Relaxed surfaces of MgC10Si10 (P3m1)

Miller indices refer to the conventional cell with roughly a = 3.1 Å, c = 27.0 Å. A slab's termination, or an adsorbate's site, needn't be the most stable one. Unless it was free, the lattice is the bulk crystal's, which may come from another functional.

A (0001) slab (20 C, 2 Mg and 20 Si atoms), relaxed in r2SCAN with the first 30 atoms held:
42
Lattice="3.075 0 0 0 5.3261 0 0 0 41.3956" pbc="T T F"
Si 0 1.775 11.813
Si 1.538 4.438 11.813
C 0 0 12.452
C 1.538 2.663 12.452
Si 0 0 14.339
Si 1.538 2.663 14.339
C 1.538 0.888 14.967
C 0 3.551 14.967
Si 1.538 0.888 16.854
Si 0 3.551 16.854
C 0 1.775 17.481
C 1.538 4.438 17.481
Si 0 1.775 19.374
Si 1.538 4.438 19.374
C 1.538 0.888 20.007
C 0 3.551 20.007
Si 1.538 0.888 21.894
Si 0 3.551 21.894
C 0 0 22.522
C 1.538 2.663 22.522
Si 0 0 24.409
Si 1.538 2.663 24.409
C 0 1.775 25.036
C 1.538 4.438 25.036
Si 0 1.775 26.929
Si 1.538 4.438 26.929
C 0 0 27.562
C 1.538 2.663 27.562
Si 0 0 29.449
Si 1.538 2.663 29.449
Mg 0 5.23 7.416
C 1.538 0.838 8.79
C 0 3.573 8.875
Si 0 1.799 9.363
Si 1.538 4.395 9.484
C 0 3.548 30.036
C 1.538 0.89 30.104
Si 0 3.599 31.908
Si 1.538 0.842 32.036
C 0 1.812 32.627
C 1.538 4.407 32.554
Mg 1.538 2.737 33.903

A (11-20) slab (70 C, 7 Mg and 70 Si atoms), relaxed in r2SCAN:
147
Lattice="5.3261 0 0 0 27.0756 0 0 0 23.5451" pbc="T T F"
C 2.735 5.305 7.111
C 0.928 7.81 7.15
C 0.883 12.891 7.136
C 2.621 20.465 7.134
Mg 2.697 27.023 7.144
C 1.051 1.453 7.21
C 4.495 10.376 7.215
C 2.646 15.392 7.154
C 4.37 17.96 7.217
C 0.821 22.97 7.153
Si 4.855 2.29 7.321
Si 4.338 4.605 7.328
C 4.377 25.618 7.255
Si 2.514 7.05 7.392
Si 0.738 9.563 7.372
Si 4.639 12.119 7.399
Si 1.068 14.631 7.388
Si 2.809 17.141 7.377
Si 4.199 19.7 7.399
Si 2.406 22.208 7.386
Si 0.567 24.721 7.393
C 3.683 1.694 8.642
Si 1.883 2.292 8.628
Si 1.845 4.641 8.63
Si 0.021 7.182 8.637
Si 1.771 12.224 8.62
Si 3.55 14.743 8.63
Si 1.742 19.79 8.621
Si 5.26 22.306 8.635
Mg 0.051 27.063 8.611
C 0.066 5.292 8.667
C 3.589 7.828 8.672
Si 3.558 9.711 8.654
C 1.8 10.335 8.669
C 3.534 12.858 8.677
C 5.304 15.393 8.669
Si 5.308 17.279 8.653
C 1.737 17.901 8.672
C 5.303 20.425 8.683
C 3.498 22.946 8.681
Si 3.498 24.831 8.659
C 1.733 25.506 8.687
C 1.02 1.643 10.232
C 2.707 5.302 10.218
Si 2.681 7.182 10.244
C 0.899 7.803 10.221
Si 0.885 9.695 10.239
C 4.434 10.32 10.234
Si 4.44 12.217 10.242
C 0.894 12.839 10.221
Si 0.892 14.735 10.239
C 2.669 15.356 10.223
Si 2.655 17.252 10.241
C 4.429 17.877 10.236
Si 4.399 19.776 10.243
C 2.615 20.395 10.224
Si 2.596 22.288 10.241
C 0.818 22.915 10.228
Si 0.819 24.805 10.244
Mg 2.678 27.057 10.236
Si 4.578 2.291 10.254
Si 4.484 4.662 10.257
C 4.38 25.482 10.252
C 3.655 1.6 11.773
Si 1.885 2.301 11.773
Si 1.839 4.662 11.773
C 0.06 5.322 11.773
Si 0.03 7.196 11.773
C 3.575 7.819 11.773
Si 3.561 9.706 11.773
C 1.781 10.322 11.773
Si 1.768 12.223 11.773
C 3.544 12.85 11.773
Si 3.54 14.743 11.773
C 5.318 15.364 11.773
Si 5.306 17.26 11.773
C 1.754 17.877 11.773
Si 1.745 19.777 11.773
C 5.292 20.407 11.773
Si 5.275 22.297 11.773
C 3.494 22.915 11.773
Si 3.509 24.803 11.773
C 1.735 25.487 11.773
Mg 0.011 27.051 11.773
C 1.02 1.643 13.313
Si 4.578 2.291 13.291
Si 4.484 4.662 13.288
C 2.707 5.302 13.328
Si 2.681 7.182 13.301
C 0.899 7.803 13.324
Si 0.885 9.695 13.306
C 4.434 10.32 13.311
Si 4.44 12.217 13.303
C 0.894 12.839 13.324
Si 0.892 14.735 13.306
C 2.669 15.356 13.322
Si 2.655 17.252 13.304
C 4.429 17.877 13.31
Si 4.399 19.776 13.302
C 2.615 20.395 13.321
Si 2.596 22.288 13.304
C 0.818 22.915 13.317
Si 0.819 24.805 13.301
C 4.38 25.482 13.293
Mg 2.678 27.057 13.309
C 3.683 1.694 14.903
Si 1.883 2.292 14.917
Si 1.845 4.641 14.915
C 0.066 5.292 14.878
Si 0.021 7.182 14.908
C 3.589 7.828 14.873
Si 3.558 9.711 14.891
C 1.8 10.335 14.876
Si 1.771 12.224 14.925
C 3.534 12.858 14.868
Si 3.55 14.743 14.915
C 5.304 15.393 14.876
Si 5.308 17.279 14.892
C 1.737 17.901 14.873
Si 1.742 19.79 14.924
C 5.303 20.425 14.862
Si 5.26 22.306 14.91
C 3.498 22.946 14.865
Si 3.498 24.831 14.886
C 1.733 25.506 14.858
Mg 0.051 27.063 14.934
Si 4.639 12.119 16.147
Si 4.199 19.7 16.146
Si 4.855 2.29 16.224
Si 4.338 4.605 16.218
Si 2.514 7.05 16.154
Si 0.738 9.563 16.174
Si 1.068 14.631 16.157
Si 2.809 17.141 16.168
Si 2.406 22.208 16.159
Si 0.567 24.721 16.152
C 1.051 1.453 16.335
C 4.495 10.376 16.33
C 4.37 17.96 16.328
C 4.377 25.618 16.29
C 2.735 5.305 16.434
C 0.928 7.81 16.395
C 0.883 12.891 16.409
C 2.646 15.392 16.391
C 2.621 20.465 16.411
C 0.821 22.97 16.392
Mg 2.697 27.023 16.401

A (0001) slab (10 C, 1 Mg and 10 Si atoms), relaxed in r2SCAN with the first 13 atoms held:
21
Lattice="3.075 0 0 -1.5375 2.663 0 0 0 39.8134" pbc="T T F"
Si 0 0 12.757
C 1.538 0.888 13.385
Si 1.538 0.888 15.272
C 0 1.775 15.899
Si 0 1.775 17.792
C 1.538 0.888 18.425
Si 1.538 0.888 20.312
C 0 0 20.94
Si 0 0 22.827
C 0 1.775 23.454
Si 0 1.775 25.347
C 0 0 25.98
Si 0 0 27.867
C 1.538 0.888 7.61
Si 0 1.775 7.823
Si 0 1.775 10.254
C 0 0 10.864
C 1.538 0.888 28.493
Si 1.538 0.888 30.383
C 0 1.775 31.042
Mg 0 0 32.737

A (10-12) slab (40 C, 4 Mg and 40 Si atoms), relaxed in r2SCAN with the first 35 atoms held:
84
Lattice="3.075 0 0 0 27.5945 0 0 0 26.5954" pbc="T T F"
C 1.538 11.75 11.131
C 0 16.855 11.231
Si 1.538 21.356 11.212
Si 1.538 3.367 11.292
Si 1.538 13.601 11.496
C 0 0.182 11.57
Si 0 18.712 11.596
Mg 1.538 26.053 12.136
C 1.538 8.929 12.386
C 0 14.046 12.488
C 0 24.316 12.699
C 0 6.29 12.772
Si 1.538 10.786 12.751
Si 0 15.898 12.852
Si 0 8.142 13.136
C 1.538 21.63 13.075
C 1.538 3.651 13.157
Si 0 0.521 13.446
Si 1.538 23.481 13.439
Si 1.538 5.502 13.521
C 0 18.991 13.461
C 0 11.236 13.744
C 1.538 16.341 13.844
Si 0 20.842 13.825
Si 0 2.853 13.905
Si 0 13.087 14.109
Si 1.538 18.198 14.209
C 1.538 27.263 14.183
Mg 0 25.539 14.749
C 0 8.415 14.999
C 1.538 13.532 15.101
C 1.538 23.802 15.312
C 1.538 5.776 15.385
Si 0 10.272 15.364
Si 1.538 15.384 15.465
C 1.538 10.018 7.308
C 0 7.365 7.666
Si 1.538 11.677 7.712
Si 0 9.166 7.814
C 1.538 4.71 7.957
Si 1.538 6.519 8.139
Si 0 1.633 8.494
Si 0 4.003 8.534
C 0 12.371 8.466
C 1.538 0.762 8.976
Si 0 14.128 8.993
Mg 0 26.391 9.461
C 0 9.436 9.784
C 1.538 14.683 9.812
C 1.538 6.792 10.149
Si 0 11.249 10.161
C 1.538 24.978 10.151
Si 1.538 16.526 10.304
C 0 4.115 10.528
Si 1.538 8.631 10.499
C 0 22.236 10.706
Si 0 24.091 10.712
Si 1.538 1.013 10.898
Si 0 6.001 10.855
C 1.538 19.478 10.976
Si 1.538 7.642 15.585
C 0 21.114 15.711
C 0 3.129 15.881
Si 0 22.987 15.989
C 1.538 18.48 16.12
Si 1.538 27.412 16.128
Si 0 4.998 16.173
C 1.538 10.672 16.236
Si 1.538 2.169 16.284
C 0 15.833 16.431
Si 1.538 20.324 16.442
C 0 26.608 16.734
Si 1.538 12.43 16.79
Si 0 17.65 16.828
Mg 1.538 25.18 17.439
C 0 13.056 17.544
C 0 23.31 17.939
Si 0 14.791 18.125
Si 1.538 22.437 18.327
C 1.538 20.626 18.39
C 0 17.996 18.786
C 1.538 15.361 18.933
Si 1.538 17.056 19.202
Si 0 19.836 19.174

A (11-21) slab (70 C, 7 Mg and 70 Si atoms), relaxed in r2SCAN with the first 55 atoms held:
147
Lattice="5.3261 0 0 2.663 27.1192 0 0 0 24.9756" pbc="T T F"
Si 2.663 6.906 10.547
C 0.888 7.534 10.583
Si 6.214 9.418 10.69
C 4.438 10.044 10.726
Si 4.438 11.933 10.833
C 6.214 12.566 10.869
Si 6.214 14.449 10.976
C 2.663 15.077 11.011
Si 2.663 16.961 11.118
C 4.438 17.587 11.154
Si 4.438 19.476 11.261
C 2.663 20.108 11.297
Si 2.663 21.992 11.404
C 6.214 22.619 11.44
Si 6.214 24.503 11.547
C 4.438 25.178 11.585
Mg 2.663 26.771 11.675
C 3.551 1.232 11.765
Si 1.775 1.925 11.804
Si 1.775 4.298 11.939
C 5.326 4.936 11.975
Si 5.326 6.819 12.082
C 3.551 7.447 12.118
Si 3.551 9.331 12.225
C 1.775 9.957 12.261
Si 1.775 11.846 12.368
C 3.551 12.478 12.404
Si 3.551 14.362 12.511
C 5.326 14.99 12.546
Si 5.326 16.874 12.653
C 1.775 17.499 12.689
Si 7.101 19.389 12.796
C 5.326 20.021 12.832
Si 5.326 21.905 12.939
C 3.551 22.532 12.975
Si 3.551 24.416 13.082
C 7.101 25.091 13.12
Mg 5.326 26.684 13.21
C 0.888 1.145 13.3
Si 4.438 1.838 13.34
Si 4.438 4.211 13.474
C 2.663 4.848 13.51
Si 2.663 6.732 13.617
C 0.888 7.36 13.653
Si 6.214 9.244 13.76
C 4.438 9.87 13.796
Si 4.438 11.759 13.903
C 6.214 12.391 13.939
Si 6.214 14.275 14.046
C 2.663 14.903 14.081
Si 2.663 16.786 14.188
C 4.438 17.412 14.224
Si 4.438 19.302 14.331
C 2.663 19.934 14.367
Si 2.663 21.818 14.474
C 0.827 1.474 7.213
C 2.657 5.239 7.331
Si 4.598 2.175 7.414
Si 4.23 4.483 7.512
C 0.895 7.73 7.517
Si 2.474 6.959 7.709
C 4.481 10.284 7.716
Si 6.047 9.465 7.829
C 6.205 12.789 7.781
C 2.65 15.282 7.938
Si 4.63 12.011 7.996
Si 6.395 14.511 8.126
C 4.395 17.83 8.143
C 2.671 20.335 8.209
Si 2.827 17.015 8.257
Si 4.246 19.557 8.424
C 6.226 22.831 8.376
Mg 2.914 26.829 8.385
Si 1.761 2.05 8.629
Si 2.479 22.06 8.558
C 4.488 25.433 8.631
C 3.539 1.525 8.731
Si 6.002 24.566 8.722
Si 1.768 4.457 8.781
C 5.324 5.1 8.869
Si 5.32 6.997 8.957
C 3.567 7.648 9.027
Si 3.551 9.531 9.116
C 1.794 10.154 9.165
Si 1.764 12.043 9.229
C 3.528 12.673 9.318
Si 3.547 14.555 9.382
C 5.306 15.196 9.451
Si 5.325 17.077 9.544
C 1.756 17.7 9.595
Si 7.114 19.588 9.658
C 5.349 20.214 9.748
Si 5.326 22.096 9.812
C 3.566 22.732 9.888
Si 3.571 24.621 9.981
C 7.134 25.305 10.028
Mg 5.378 26.892 10.053
C 0.911 1.387 10.24
Si 4.475 2.011 10.292
Si 4.42 4.373 10.428
C 2.643 5.011 10.415
C 6.204 22.441 14.523
Si 6.187 24.332 14.598
C 4.431 24.997 14.627
Mg 2.682 26.56 14.702
C 3.54 1.084 14.836
Si 1.772 1.738 14.906
Si 1.79 4.094 15.065
C 5.353 4.764 15.082
Si 5.333 6.645 15.211
C 3.576 7.292 15.215
Si 3.556 9.172 15.338
C 1.799 9.799 15.359
Si 1.766 11.683 15.509
C 3.53 12.319 15.495
Si 3.547 14.199 15.642
C 5.305 14.847 15.647
Si 5.321 16.727 15.767
C 1.752 17.354 15.787
Si 7.107 19.238 15.938
C 5.343 19.874 15.924
Si 5.319 21.752 16.078
C 3.559 22.396 16.074
C 0.886 0.839 16.24
Si 3.567 24.275 16.182
C 7.117 24.975 16.212
Si 4.274 3.93 16.323
Mg 5.323 26.584 16.283
Si 4.568 1.574 16.375
Si 2.495 6.433 16.438
C 2.697 4.672 16.602
Si 6.062 8.953 16.61
C 0.919 7.192 16.729
Si 4.635 11.508 16.73
C 4.494 9.758 16.812
Si 6.395 14.013 16.883
C 6.207 12.263 17.033
Si 2.822 16.519 17.036
C 2.648 14.761 17.158
C 4.386 17.324 17.241
Si 4.235 19.073 17.161
Si 2.461 21.584 17.317
Si 5.988 24.114 17.435
C 2.66 19.829 17.462
C 6.212 22.347 17.587
C 4.478 25 17.619
Mg 2.935 26.432 17.674
